Relaxed structures: HfZrTi2As2

The Zr and Hf atoms of HfZrTi2As2 were arranged in different patterns on the sites that they share. All patterns used one cell of 12 atoms with 4 of these sites, and the atoms and the lattice relaxed.

HfZrTi2As2 (I4mm), relaxed in r2SCAN:
{"group": "I4mm", "cell": {"a": 3.768, "c": 14.767}, "sites": [["As", "2a", 0, 0, 0.5487], ["As", "2a", 0, 0, 0.8089], ["Hf", "2a", 0, 0, 0.0006], ["Ti", "4b", 0, 0.5, 0.1786], ["Zr", "2a", 0, 0, 0.3582]]}

HfZrTi2As2 (I4mm), relaxed in PBEsol:
{"group": "I4mm", "cell": {"a": 3.734, "c": 14.643}, "sites": [["As", "2a", 0, 0, 0.5488], ["As", "2a", 0, 0, 0.8089], ["Hf", "2a", 0, 0, 0.0004], ["Ti", "4b", 0, 0.5, 0.1786], ["Zr", "2a", 0, 0, 0.3582]]}

HfZrTi2As2 (Cmmm), relaxed in PBEsol:
{"group": "Cmmm", "cell": {"a": 5.281, "b": 14.642, "c": 5.281}, "sites": [["As", "4i", 0, 0.1297, 0], ["As", "4j", 0, 0.3696, 0.5], ["Hf", "4j", 0, 0.1784, 0.5], ["Ti", "8o", 0.2496, 0, 0.2507], ["Zr", "4i", 0, 0.3207, 0]]}
